Relaxed structures from a DFT study of SiF3N(CH3)2 adsorbed on Mo/Si-terminated tetragonal MoSi2(110)

They can include metastable forms and reference structures, such as a clean host or a free molecule. Learned potentials proposed many of the starting structures, and made any amorphous part.

A slab (C2F3H6Mo28NSi57), relaxed in rev-vdW-DF2 with the first 42 atoms held:
97
Lattice="12.0174 0 0 -6.0044 10.4182 0 0 0 25" pbc="T T F"
Si 10.746 0.245 6
Mo 8.155 0.744 6
Si 5.564 1.243 6
Si 3.021 1.733 6
Mo 0.43 2.232 6
Si 9.857 2.732 6
Si 7.314 3.222 6
Mo 4.723 3.721 6
Si 2.132 4.22 6
Si -0.411 4.71 6
Mo -3.002 5.209 6
Si 6.424 5.708 6
Si 3.881 6.198 6
Mo 1.29 6.697 6
Si -1.301 7.197 6
Si -3.844 7.686 6
Mo 5.583 8.186 6
Si 2.992 8.685 6
Si 0.449 9.175 6
Mo -2.142 9.674 6
Si -4.733 10.173 6
Mo 0 0 8.274
Si 9.426 0.499 8.274
Si 6.884 0.989 8.274
Mo 4.293 1.488 8.274
Si 1.702 1.988 8.274
Si -0.841 2.477 8.274
Mo 8.585 2.977 8.274
Si 5.994 3.476 8.274
Si 3.451 3.966 8.274
Mo 0.86 4.465 8.274
Si -1.731 4.964 8.274
Si 7.744 5.454 8.274
Mo 5.153 5.953 8.274
Si 2.562 6.452 8.274
Si 0.019 6.942 8.274
Mo -2.572 7.441 8.274
Si 6.854 7.941 8.274
Si 4.312 8.431 8.274
Mo 1.721 8.93 8.274
Si -0.871 9.429 8.274
Si -3.413 9.919 8.274
Mo 8.156 0.743 10.52
Mo 0.427 2.217 10.528
Mo 4.722 3.72 10.513
Mo -3.002 5.21 10.516
Mo 1.292 6.699 10.514
Mo 5.586 8.2 10.527
Mo -2.143 9.675 10.52
Si 10.75 0.242 10.589
Si 5.566 1.244 10.57
Si 3.024 1.733 10.562
Si 9.854 2.732 10.563
Si 7.312 3.222 10.568
Si 2.132 4.222 10.566
Si -0.411 4.712 10.567
Si 6.425 5.705 10.565
Si 3.88 6.196 10.564
Si -1.299 7.196 10.569
Si -3.841 7.686 10.563
Si 2.989 8.685 10.563
Si 0.446 9.175 10.572
Si -4.738 10.173 10.59
Mo 4.293 1.494 12.718
Mo 8.586 2.98 12.716
Mo 0.862 4.464 12.715
Mo 5.151 5.952 12.709
Mo -2.572 7.439 12.717
Mo 1.719 8.926 12.719
Si 9.386 0.501 12.816
Si 6.909 0.987 12.836
Si 1.691 2.011 12.799
Si -0.821 2.502 12.801
Si 5.971 3.477 12.822
Si 3.475 3.966 12.829
Si -1.755 4.967 12.832
Si 7.766 5.452 12.83
Si 2.539 6.451 12.828
Si 0.044 6.94 12.823
Si 6.834 7.918 12.803
Si 4.322 8.408 12.802
Si -0.897 9.434 12.838
Si -3.374 9.914 12.817
Mo 6.011 10.41 12.827
N 0.025 0.14 15.436
H 1.521 1.644 15.499
H -0.842 2.076 15.497
H 9.992 0.746 15.594
H -3.848 10.399 15.6
F 6.894 7.955 15.841
F 4.312 8.429 15.84
C 1.346 0.646 15.928
C 10.984 1.081 15.925
Si 5.751 8.998 16.17
H 1.354 0.728 17.029
H 11.003 1.16 17.026
F 5.782 9.167 17.754

A slab (C2F3H6Mo28NSi57), relaxed in rev-vdW-DF2 with the first 42 atoms held:
97
Lattice="12.0174 0 0 -6.0044 10.4182 0 0 0 25" pbc="T T F"
Si 10.746 0.245 6
Mo 8.155 0.744 6
Si 5.564 1.243 6
Si 3.021 1.733 6
Mo 0.43 2.232 6
Si 9.857 2.732 6
Si 7.314 3.222 6
Mo 4.723 3.721 6
Si 2.132 4.22 6
Si -0.411 4.71 6
Mo -3.002 5.209 6
Si 6.424 5.708 6
Si 3.881 6.198 6
Mo 1.29 6.697 6
Si -1.301 7.197 6
Si -3.844 7.686 6
Mo 5.583 8.186 6
Si 2.992 8.685 6
Si 0.449 9.175 6
Mo -2.142 9.674 6
Si -4.733 10.173 6
Mo 0 0 8.274
Si 9.426 0.499 8.274
Si 6.884 0.989 8.274
Mo 4.293 1.488 8.274
Si 1.702 1.988 8.274
Si -0.841 2.477 8.274
Mo 8.585 2.977 8.274
Si 5.994 3.476 8.274
Si 3.451 3.966 8.274
Mo 0.86 4.465 8.274
Si -1.731 4.964 8.274
Si 7.744 5.454 8.274
Mo 5.153 5.953 8.274
Si 2.562 6.452 8.274
Si 0.019 6.942 8.274
Mo -2.572 7.441 8.274
Si 6.854 7.941 8.274
Si 4.312 8.431 8.274
Mo 1.721 8.93 8.274
Si -0.871 9.429 8.274
Si -3.413 9.919 8.274
Mo 8.156 0.743 10.522
Mo 0.428 2.218 10.528
Mo 4.721 3.719 10.514
Mo -3.002 5.21 10.515
Mo 1.291 6.699 10.514
Mo 5.588 8.2 10.528
Mo -2.142 9.675 10.516
Si 10.751 0.244 10.592
Si 5.566 1.244 10.57
Si 3.022 1.734 10.566
Si 9.853 2.733 10.561
Si 7.311 3.223 10.569
Si 2.132 4.221 10.566
Si -0.412 4.713 10.567
Si 6.424 5.706 10.566
Si 3.88 6.195 10.565
Si -1.3 7.196 10.568
Si -3.844 7.686 10.566
Si 2.988 8.685 10.56
Si 0.446 9.174 10.571
Si -4.738 10.175 10.584
Mo 4.292 1.49 12.717
Mo 8.584 2.983 12.718
Mo 0.86 4.465 12.714
Mo 5.149 5.952 12.714
Mo -2.574 7.444 12.716
Mo 1.718 8.923 12.718
Mo 12.014 0.001 12.828
Si 9.382 0.505 12.824
Si 6.907 0.986 12.838
Si 1.684 2.011 12.822
Si -0.825 2.504 12.788
Si 5.967 3.478 12.824
Si 3.473 3.965 12.825
Si -1.757 4.97 12.832
Si 7.766 5.454 12.829
Si 2.536 6.45 12.83
Si 0.041 6.942 12.822
Si 6.826 7.918 12.823
Si 4.318 8.406 12.787
Si -0.899 9.433 12.835
Si -3.384 9.918 12.795
N 11.82 0.04 15.465
H 10.352 1.574 15.48
H 3.866 9.616 15.48
H 0.009 2.164 15.633
H 5.18 8.421 15.635
F 2.414 0.847 15.847
F -4.103 8.704 15.843
C -0.687 1.372 15.94
C 4.846 9.421 15.941
Si -4.65 10.145 16.199
H 11.211 1.38 17.038
H 4.733 9.461 17.039
F -4.804 10.174 17.783

A slab (C2F3H6Mo28NSi57), relaxed in rev-vdW-DF2 with the first 42 atoms held:
97
Lattice="12.0174 0 0 -6.0044 10.4182 0 0 0 25" pbc="T T F"
Si 10.746 0.245 6
Mo 8.155 0.744 6
Si 5.564 1.243 6
Si 3.021 1.733 6
Mo 0.43 2.232 6
Si 9.857 2.732 6
Si 7.314 3.222 6
Mo 4.723 3.721 6
Si 2.132 4.22 6
Si -0.411 4.71 6
Mo -3.002 5.209 6
Si 6.424 5.708 6
Si 3.881 6.198 6
Mo 1.29 6.697 6
Si -1.301 7.197 6
Si -3.844 7.686 6
Mo 5.583 8.186 6
Si 2.992 8.685 6
Si 0.449 9.175 6
Mo -2.142 9.674 6
Si -4.733 10.173 6
Mo 0 0 8.274
Si 9.426 0.499 8.274
Si 6.884 0.989 8.274
Mo 4.293 1.488 8.274
Si 1.702 1.988 8.274
Si -0.841 2.477 8.274
Mo 8.585 2.977 8.274
Si 5.994 3.476 8.274
Si 3.451 3.966 8.274
Mo 0.86 4.465 8.274
Si -1.731 4.964 8.274
Si 7.744 5.454 8.274
Mo 5.153 5.953 8.274
Si 2.562 6.452 8.274
Si 0.019 6.942 8.274
Mo -2.572 7.441 8.274
Si 6.854 7.941 8.274
Si 4.312 8.431 8.274
Mo 1.721 8.93 8.274
Si -0.871 9.429 8.274
Si -3.413 9.919 8.274
Mo 8.154 0.742 10.514
Mo 0.43 2.234 10.515
Mo 4.724 3.722 10.513
Mo -2.997 5.223 10.528
Mo 1.291 6.698 10.516
Mo 5.584 8.184 10.522
Mo -2.144 9.66 10.527
Si 10.744 0.246 10.569
Si 5.564 1.245 10.565
Si 3.02 1.737 10.567
Si 9.856 2.73 10.566
Si 7.312 3.219 10.566
Si 2.133 4.22 10.567
Si -0.411 4.71 10.567
Si 6.421 5.708 10.56
Si 3.878 6.197 10.571
Si -1.306 7.198 10.584
Si -3.838 7.685 10.593
Si 2.994 8.685 10.57
Si 0.45 9.176 10.566
Si -4.737 10.174 10.561
Mo 0 0.006 12.717
Mo 4.292 1.489 12.714
Mo 8.582 2.975 12.714
Mo 0.859 4.466 12.716
Mo 5.151 5.946 12.718
Mo 1.719 8.932 12.717
Si 9.399 0.501 12.824
Si 6.905 0.988 12.826
Si 1.676 1.993 12.832
Si -0.819 2.477 12.829
Si 5.969 3.474 12.83
Si 3.474 3.966 12.822
Si -1.758 4.942 12.825
Si 7.75 5.429 12.787
Si 2.533 6.457 12.835
Si 0.049 6.941 12.795
Mo -2.575 7.444 12.829
Si 6.81 7.946 12.824
Si 4.335 8.427 12.838
Si -0.888 9.454 12.82
Si -3.396 9.946 12.789
H 7.344 6.541 15.484
N -2.769 7.479 15.466
H -4.312 8.939 15.478
H 8.714 5.412 15.64
H -2.669 9.611 15.631
F -0.589 5.83 15.849
F -0.198 8.413 15.842
C -3.685 6.396 15.945
C -3.325 8.786 15.939
Si -1.203 7.245 16.2
H 8.218 6.433 17.042
H -3.444 8.79 17.037
F -1.358 7.274 17.783

A slab (C2F3H6Mo28NSi57), relaxed in rev-vdW-DF2 with the first 42 atoms held:
97
Lattice="12.0174 0 0 -6.0044 10.4182 0 0 0 25" pbc="T T F"
Si 10.746 0.245 6
Mo 8.155 0.744 6
Si 5.564 1.243 6
Si 3.021 1.733 6
Mo 0.43 2.232 6
Si 9.857 2.732 6
Si 7.314 3.222 6
Mo 4.723 3.721 6
Si 2.132 4.22 6
Si -0.411 4.71 6
Mo -3.002 5.209 6
Si 6.424 5.708 6
Si 3.881 6.198 6
Mo 1.29 6.697 6
Si -1.301 7.197 6
Si -3.844 7.686 6
Mo 5.583 8.186 6
Si 2.992 8.685 6
Si 0.449 9.175 6
Mo -2.142 9.674 6
Si -4.733 10.173 6
Mo 0 0 8.274
Si 9.426 0.499 8.274
Si 6.884 0.989 8.274
Mo 4.293 1.488 8.274
Si 1.702 1.988 8.274
Si -0.841 2.477 8.274
Mo 8.585 2.977 8.274
Si 5.994 3.476 8.274
Si 3.451 3.966 8.274
Mo 0.86 4.465 8.274
Si -1.731 4.964 8.274
Si 7.744 5.454 8.274
Mo 5.153 5.953 8.274
Si 2.562 6.452 8.274
Si 0.019 6.942 8.274
Mo -2.572 7.441 8.274
Si 6.854 7.941 8.274
Si 4.312 8.431 8.274
Mo 1.721 8.93 8.274
Si -0.871 9.429 8.274
Si -3.413 9.919 8.274
Mo 8.157 0.751 10.523
Mo 0.434 2.239 10.521
Mo 4.723 3.721 10.521
Mo 9.013 5.205 10.521
Mo 1.288 6.688 10.524
Mo 5.582 8.184 10.515
Mo -2.142 9.675 10.515
Si 10.747 0.242 10.565
Si 5.565 1.243 10.572
Si 3.022 1.733 10.569
Si 9.857 2.731 10.563
Si 7.31 3.222 10.571
Si 2.132 4.22 10.576
Si -0.409 4.71 10.569
Si 6.424 5.709 10.571
Si 3.881 6.198 10.57
Si -1.302 7.199 10.567
Si -3.844 7.688 10.568
Si 2.991 8.684 10.567
Si 0.45 9.176 10.567
Si -4.732 10.171 10.566
Mo 4.293 1.484 12.723
Mo 8.593 2.974 12.734
Mo 0.853 4.462 12.748
Mo 5.152 5.957 12.724
Mo -2.572 7.444 12.72
Mo 1.72 8.93 12.719
Mo -6.004 10.417 12.717
Si 9.403 0.485 12.818
Si 6.907 0.981 12.833
Si 1.681 1.971 12.822
Si -0.818 2.458 12.796
Si 5.968 3.478 12.835
Si 3.483 3.962 12.827
Si -1.756 4.982 12.797
Si 7.766 5.46 12.826
Si 2.541 6.466 12.825
Si 0.043 6.958 12.823
Si 6.83 7.942 12.827
Si 4.336 8.429 12.829
Si -0.894 9.431 12.827
Si -3.388 9.918 12.826
H 8.936 2.705 14.946
F 0.793 4.388 15.31
H 10.838 1.071 15.627
H 8.873 4.28 15.837
C 9.156 3.226 15.926
N -1.467 3.072 16.283
Si -0.371 4.339 16.427
F -1.119 5.733 16.36
C 10.968 1.691 16.534
H 8.502 2.729 16.664
H 0.011 1.65 16.818
H 10.371 1.252 17.35
F 0.463 4.236 17.773

A slab (C2F3H6Mo28NSi57), relaxed in rev-vdW-DF2 with the first 42 atoms held:
97
Lattice="12.0174 0 0 -6.0044 10.4182 0 0 0 25" pbc="T T F"
Si 10.746 0.245 6
Mo 8.155 0.744 6
Si 5.564 1.243 6
Si 3.021 1.733 6
Mo 0.43 2.232 6
Si 9.857 2.732 6
Si 7.314 3.222 6
Mo 4.723 3.721 6
Si 2.132 4.22 6
Si -0.411 4.71 6
Mo -3.002 5.209 6
Si 6.424 5.708 6
Si 3.881 6.198 6
Mo 1.29 6.697 6
Si -1.301 7.197 6
Si -3.844 7.686 6
Mo 5.583 8.186 6
Si 2.992 8.685 6
Si 0.449 9.175 6
Mo -2.142 9.674 6
Si -4.733 10.173 6
Mo 0 0 8.274
Si 9.426 0.499 8.274
Si 6.884 0.989 8.274
Mo 4.293 1.488 8.274
Si 1.702 1.988 8.274
Si -0.841 2.477 8.274
Mo 8.585 2.977 8.274
Si 5.994 3.476 8.274
Si 3.451 3.966 8.274
Mo 0.86 4.465 8.274
Si -1.731 4.964 8.274
Si 7.744 5.454 8.274
Mo 5.153 5.953 8.274
Si 2.562 6.452 8.274
Si 0.019 6.942 8.274
Mo -2.572 7.441 8.274
Si 6.854 7.941 8.274
Si 4.312 8.431 8.274
Mo 1.721 8.93 8.274
Si -0.871 9.429 8.274
Si -3.413 9.919 8.274
Mo 8.16 0.758 10.528
Mo 0.43 2.233 10.516
Mo 4.724 3.72 10.522
Mo 9.013 5.195 10.528
Mo 1.289 6.695 10.514
Mo 5.583 8.187 10.515
Mo -2.141 9.675 10.514
Si 10.746 0.245 10.566
Si 5.56 1.243 10.56
Si 3.018 1.733 10.571
Si 9.851 2.733 10.584
Si 7.319 3.22 10.592
Si 2.134 4.22 10.57
Si -0.41 4.711 10.566
Si 6.42 5.709 10.561
Si 3.879 6.199 10.569
Si -1.3 7.198 10.565
Si -3.845 7.69 10.567
Si 2.992 8.683 10.566
Si 0.447 9.172 10.565
Si -4.732 10.173 10.567
Mo -0.001 0.002 12.716
Mo 4.291 1.482 12.718
Mo 0.859 4.467 12.717
Mo 5.152 5.96 12.718
Mo -2.573 7.442 12.714
Mo 1.717 8.928 12.714
Si 9.398 0.476 12.823
Si 6.89 0.964 12.787
Si 1.673 1.992 12.835
Si -0.812 2.477 12.794
Mo 8.582 2.978 12.828
Si 5.95 3.481 12.824
Si 3.474 3.962 12.838
Si -1.748 4.988 12.822
Si 7.76 5.481 12.788
Si 2.535 6.455 12.824
Si 0.041 6.941 12.825
Si 6.828 7.947 12.832
Si 4.334 8.43 12.829
Si -0.896 9.427 12.83
Si -3.391 9.919 12.822
H 6.44 2.171 15.48
N 8.389 3.014 15.464
H 6.92 4.548 15.48
H 7.754 0.976 15.634
H 8.595 5.138 15.635
F 10.49 1.262 15.841
F -1.018 3.823 15.846
C 7.42 1.977 15.94
C 7.899 4.346 15.941
Si 9.941 2.702 16.198
H 7.307 2.016 17.038
H 7.78 4.353 17.039
F 9.787 2.729 17.782
